Relaxed crystal structures

LaYIrO5 (Pmmn), relaxed in r2SCAN:
{"group": "Pmmn", "origin": 2, "cell": {"a": 3.846, "b": 5.768, "c": 10.523}, "sites": [["La", "2a", 0.25, 0.25, 0.0895], ["Y", "2b", 0.25, 0.75, 0.4666], ["Ir", "2a", 0.25, 0.25, 0.7581], ["O", "2b", 0.25, 0.75, 0.2451], ["O", "4e", 0.25, 0.0123, 0.8994], ["O", "4e", 0.25, 0.0287, 0.6045]]}

LaYIrO5 (C2/m), relaxed in r2SCAN:
{"group": "I2/m", "cell": {"a": 9.106, "b": 6.218, "c": 8.199, "beta": 95.9}, "sites": [["La", "4i", 0.1394, 0, 0.172], ["Y", "4i", 0.1659, 0.5, -0.0862], ["Ir", "4h", 0.5, 0.2489, 0], ["O", "4g", 0, 0.2714, 0], ["O", "8j", 0.3019, 0.2679, 0.0846], ["O", "4i", 0.433, 0, -0.1446], ["O", "4i", 0.425, 0.5, -0.1487]]}

Lu2IrO5 (C2/m), relaxed in r2SCAN:
{"group": "I2/m", "cell": {"a": 8.872, "b": 5.719, "c": 8.071, "beta": 96.54}, "sites": [["Lu", "4i", 0.1355, 0, 0.1731], ["Lu", "4i", 0.1707, 0.5, -0.0706], ["Ir", "4h", 0.5, 0.2371, 0], ["O", "4g", 0, 0.2524, 0], ["O", "8j", 0.3034, 0.2559, 0.1032], ["O", "4i", 0.4125, 0, -0.1654], ["O", "4i", 0.4206, 0.5, -0.1559]]}

LaYIrO5 (P21), relaxed in r2SCAN:
{"group": "P2_1", "cell": {"a": 7.812, "b": 5.767, "c": 8.949, "beta": 99.89}, "sites": [["La", "2a", 0.2061, 0, 0.3252], ["La", "2a", 0.2903, 0.4901, 0.6762], ["Y", "2a", 0.1232, 0.5022, 0.0313], ["Y", "2a", 0.3686, 0.9688, 0.9584], ["Ir", "2a", 0.0418, 0.9943, 0.6557], ["Ir", "2a", 0.4538, 0.4926, 0.3473], ["O", "2a", 0.0297, 0.7254, 0.7935], ["O", "2a", 0.0593, 0.2712, 0.5165], ["O", "2a", 0.1365, 0.2053, 0.8314], ["O", "2a", 0.1456, 0.8836, 0.0737], ["O", "2a", 0.2143, 0.5857, 0.3751], ["O", "2a", 0.3028, 0.9076, 0.6849], ["O", "2a", 0.35, 0.2894, 0.1741], ["O", "2a", 0.3654, 0.586, 0.9341], ["O", "2a", 0.4526, 0.2, 0.4731], ["O", "2a", 0.4661, 0.7635, 0.2217]]}

LaYIrO5 (Pnma), relaxed in r2SCAN:
{"group": "Pnma", "cell": {"a": 10.522, "b": 3.855, "c": 11.459}, "sites": [["La", "4c", 0.0938, 0.25, 0.2192], ["Y", "4c", 0.1159, 0.25, 0.579], ["Ir", "4c", 0.1902, 0.25, 0.8856], ["O", "4c", 0.5073, 0.25, 0.0923], ["O", "4c", 0.2462, 0.25, 0.0429], ["O", "4c", 0.2671, 0.25, 0.727], ["O", "4c", 0.5421, 0.25, 0.7262], ["O", "4c", 0.3057, 0.25, 0.3906]]}

LaYIrO5 (Cm), relaxed in r2SCAN:
{"group": "Cm", "cell": {"a": 12.751, "b": 7.427, "c": 9.196, "beta": 91.13}, "sites": [["La", "2a", 0, 0, 0], ["La", "2a", 0.1698, 0, 0.3432], ["La", "4b", 0.2541, 0.2525, 0.0117], ["Y", "2a", 0.3367, 0, 0.6784], ["Y", "2a", 0.8387, 0, 0.6295], ["Y", "4b", 0.0919, 0.2451, 0.6697], ["Ir", "2a", 0.5046, 0, 0.0268], ["Ir", "2a", 0.667, 0, 0.3439], ["Ir", "4b", 0.4232, 0.2429, 0.3435], ["O", "2a", 0.1685, 0, 0.0807], ["O", "2a", 0.1749, 0, 0.5942], ["O", "2a", 0.3665, 0, 0.9165], ["O", "2a", 0.3673, 0, 0.3706], ["O", "2a", 0.6462, 0, 0.1273], ["O", "2a", 0.6672, 0, 0.5683], ["O", "2a", 0.9743, 0, 0.3096], ["O", "2a", 0.9956, 0, 0.7566], ["O", "4b", 0.0694, 0.2993, 0.906], ["O", "4b", 0.0735, 0.293, 0.3801], ["O", "4b", 0.2651, 0.2751, 0.768], ["O", "4b", 0.2692, 0.2923, 0.3039], ["O", "4b", 0.4218, 0.2395, 0.5668], ["O", "4b", 0.4365, 0.2195, 0.1276]]}

LaYIrO5 (C2/m), relaxed in r2SCAN:
{"group": "C2/m", "cell": {"a": 11.651, "b": 6.169, "c": 6.578, "beta": 95.1}, "sites": [["La", "4i", 0.1564, 0, 0.0372], ["Y", "4i", 0.0448, 0.5, 0.7599], ["Ir", "4f", 0.25, 0.25, 0.5], ["O", "4g", 0, 0.2678, 0], ["O", "8j", 0.1972, 0.2632, 0.7838], ["O", "4i", 0.1504, 0, 0.4237], ["O", "4i", 0.1284, 0.5, 0.4379]]}

LaYIrO5 (C2/m), relaxed in r2SCAN:
{"group": "I2/m", "cell": {"a": 8.946, "b": 5.669, "c": 8.82, "beta": 90.19}, "sites": [["La", "4i", 0.1799, 0, 0.3992], ["Y", "4i", 0.6122, 0, 0.1761], ["Ir", "4g", 0, 0.239, 0], ["O", "4h", 0, 0.262, 0.5], ["O", "8j", 0.0904, 0.2613, 0.1929], ["O", "8j", 0.807, 0.2508, 0.1027]]}

LaYIrO5 (C2/m), no spin, relaxed in r2SCAN:
{"group": "I2/m", "cell": {"a": 8.921, "b": 5.543, "c": 8.916, "beta": 88.71}, "sites": [["La", "4i", 0.1833, 0, 0.3973], ["Y", "4i", 0.604, 0, 0.1775], ["Ir", "4g", 0, 0.2318, 0], ["O", "4h", 0, 0.2627, 0.5], ["O", "8j", 0.0882, 0.2532, 0.1934], ["O", "8j", 0.807, 0.2461, 0.101]]}

LaYIrO5 (P4/m), relaxed in r2SCAN:
{"group": "P4/m", "cell": {"a": 8.871, "c": 5.701}, "sites": [["La", "4j", 0.1853, 0.393, 0], ["Y", "4k", 0.6686, 0.8921, 0.5], ["Ir", "2g", 0, 0, 0.2621], ["Ir", "2h", 0.5, 0.5, 0.2782], ["O", "4i", 0, 0.5, 0.2593], ["O", "8l", 0.0981, 0.1893, 0.2724], ["O", "8l", 0.5956, 0.6969, 0.2564]]}

LaYIrO5 (C2/m), relaxed in r2SCAN:
{"group": "I2/m", "cell": {"a": 9.11, "b": 6.113, "c": 8.256, "beta": 95.27}, "sites": [["Y", "4i", 0.1397, 0, 0.1705], ["La", "4i", 0.1736, 0.5, -0.0861], ["Ir", "4h", 0.5, 0.2477, 0], ["O", "4g", 0, 0.2396, 0], ["O", "8j", 0.3098, 0.2585, 0.1064], ["O", "4i", 0.426, 0, -0.1376], ["O", "4i", 0.4342, 0.5, -0.153]]}

LaYIrO5 (C2/m), relaxed in r2SCAN:
{"group": "C2/m", "cell": {"a": 11.682, "b": 6.072, "c": 6.587, "beta": 94.77}, "sites": [["Y", "4i", 0.1563, 0, 0.0346], ["La", "4i", 0.0497, 0.5, 0.7594], ["Ir", "4f", 0.25, 0.25, 0.5], ["O", "4g", 0, 0.2338, 0], ["O", "8j", 0.2127, 0.251, 0.797], ["O", "4i", 0.1486, 0, 0.4193], ["O", "4i", 0.1342, 0.5, 0.4302]]}

LaYIrO5 (P2/m), relaxed in r2SCAN:
{"group": "P2/m", "cell": {"a": 9.062, "b": 5.971, "c": 8.495, "beta": 94.89}, "sites": [["Y", "2m", 0.1337, 0, 0.168], ["Y", "2n", 0.638, 0.5, 0.6715], ["La", "2n", 0.1677, 0.5, 0.9006], ["La", "2m", 0.6821, 0, 0.4163], ["Ir", "2j", 0.5, 0.2466, 0], ["Ir", "2k", 0, 0.2574, 0.5], ["O", "2i", 0, 0.2378, 0], ["O", "2l", 0.5, 0.2623, 0.5], ["O", "4o", 0.3142, 0.2558, 0.1026], ["O", "4o", 0.8153, 0.2457, 0.6192], ["O", "4o", 0.1213, 0.2383, 0.6896], ["O", "2m", 0.427, 0, 0.8614], ["O", "2n", 0.435, 0.5, 0.8509]]}

LaYIrO5 (C2/m), relaxed in r2SCAN+rVV10:
{"group": "I2/m", "cell": {"a": 9.091, "b": 6.096, "c": 8.22, "beta": 95.25}, "sites": [["Y", "4i", 0.14, 0, 0.1703], ["La", "4i", 0.1733, 0.5, -0.0869], ["Ir", "4h", 0.5, 0.2482, 0], ["O", "4g", 0, 0.2398, 0], ["O", "8j", 0.3093, 0.2594, 0.1063], ["O", "4i", 0.4263, 0, -0.1366], ["O", "4i", 0.4337, 0.5, -0.1544]]}

LaYIrO5 (P21), relaxed in r2SCAN+rVV10:
{"group": "P2_1", "cell": {"a": 7.797, "b": 5.751, "c": 8.879, "beta": 99.67}, "sites": [["La", "2a", 0.2065, 0, 0.3272], ["La", "2a", 0.2901, 0.4898, 0.6757], ["Y", "2a", 0.1219, 0.502, 0.0324], ["Y", "2a", 0.3701, 0.9701, 0.9602], ["Ir", "2a", 0.0418, 0.9948, 0.6568], ["Ir", "2a", 0.4543, 0.4927, 0.3459], ["O", "2a", 0.0286, 0.725, 0.7944], ["O", "2a", 0.0576, 0.2727, 0.5169], ["O", "2a", 0.1364, 0.2051, 0.8331], ["O", "2a", 0.1462, 0.884, 0.0751], ["O", "2a", 0.2139, 0.5849, 0.3724], ["O", "2a", 0.3015, 0.9075, 0.6834], ["O", "2a", 0.3519, 0.2867, 0.1729], ["O", "2a", 0.3632, 0.5863, 0.9333], ["O", "2a", 0.4524, 0.2026, 0.475], ["O", "2a", 0.4676, 0.7629, 0.2183]]}

LaYIrO5 (C2/m), relaxed in r2SCAN:
{"group": "C2/m", "cell": {"a": 12.678, "b": 5.957, "c": 11.988, "beta": 92.98}, "sites": [["La", "4i", 0.1009, 0, 0.2927], ["La", "4i", 0.2137, 0, 0.6108], ["Y", "4i", 0.2704, 0, 0.9081], ["Y", "4i", 0.3708, 0, 0.2094], ["Ir", "4g", 0, 0.2491, 0], ["Ir", "4h", 0, 0.2868, 0.5], ["O", "4i", 0.031, 0, 0.1025], ["O", "4i", 0.4645, 0, 0.891], ["O", "8j", 0.0522, 0.2572, 0.6565], ["O", "8j", 0.1436, 0.2528, 0.4528], ["O", "8j", 0.146, 0.2654, 0.954], ["O", "8j", 0.2393, 0.2477, 0.2344]]}

LaYIrO5 (C2/m), relaxed in r2SCAN:
{"group": "C2/m", "cell": {"a": 13.076, "b": 6.023, "c": 11.716, "beta": 94.16}, "sites": [["Y", "4i", 0.1143, 0, 0.3025], ["Y", "4i", 0.2456, 0, 0.591], ["La", "4i", 0.2705, 0, 0.8994], ["La", "4i", 0.3793, 0, 0.2256], ["Ir", "4g", 0, 0.2474, 0], ["Ir", "4h", 0, 0.2458, 0.5], ["O", "4i", 0.0389, 0, 0.1064], ["O", "4i", 0.4629, 0, 0.8921], ["O", "8j", 0.026, 0.2309, 0.6601], ["O", "8j", 0.1489, 0.2352, 0.4701], ["O", "8j", 0.14, 0.2616, 0.9487], ["O", "8j", 0.2363, 0.2475, 0.2598]]}

LaYIrO5 (C2/m), relaxed in HSE06:
{"group": "I2/m", "cell": {"a": 9.075, "b": 6.085, "c": 8.257, "beta": 95.19}, "sites": [["Y", "4i", 0.1395, 0, 0.1707], ["La", "4i", 0.1734, 0.5, -0.086], ["Ir", "4h", 0.5, 0.2473, 0], ["O", "4g", 0, 0.2396, 0], ["O", "8j", 0.3106, 0.2585, 0.106], ["O", "4i", 0.4256, 0, -0.1387], ["O", "4i", 0.4338, 0.5, -0.1518]]}

LaYIrO5 (C2/m), relaxed in HSE06:
{"group": "C2/m", "cell": {"a": 12.636, "b": 5.956, "c": 11.975, "beta": 92.8}, "sites": [["La", "4i", 0.1018, 0, 0.2917], ["La", "4i", 0.2153, 0, 0.6108], ["Y", "4i", 0.2704, 0, 0.9079], ["Y", "4i", 0.3717, 0, 0.2099], ["Ir", "4g", 0, 0.2483, 0], ["Ir", "4h", 0, 0.2791, 0.5], ["O", "4i", 0.0304, 0, 0.1022], ["O", "4i", 0.465, 0, 0.8914], ["O", "8j", 0.0522, 0.2544, 0.6556], ["O", "8j", 0.1434, 0.2492, 0.4523], ["O", "8j", 0.1455, 0.2649, 0.9547], ["O", "8j", 0.24, 0.2478, 0.2343]]}
